Relaxed crystal structures

CdZn4S5 (R3m), relaxed in r2SCAN:
{"group": "R3m", "cell": {"a": 3.867, "c": 47.818}, "sites": [["Cd", "3a", 0, 0, 0], ["Zn", "3a", 0, 0, 0.1978], ["Zn", "3a", 0, 0, 0.402], ["Zn", "3a", 0, 0, 0.5955], ["Zn", "3a", 0, 0, 0.7999], ["S", "3a", 0, 0, 0.0528], ["S", "3a", 0, 0, 0.2465], ["S", "3a", 0, 0, 0.4508], ["S", "3a", 0, 0, 0.6441], ["S", "3a", 0, 0, 0.8486]]}
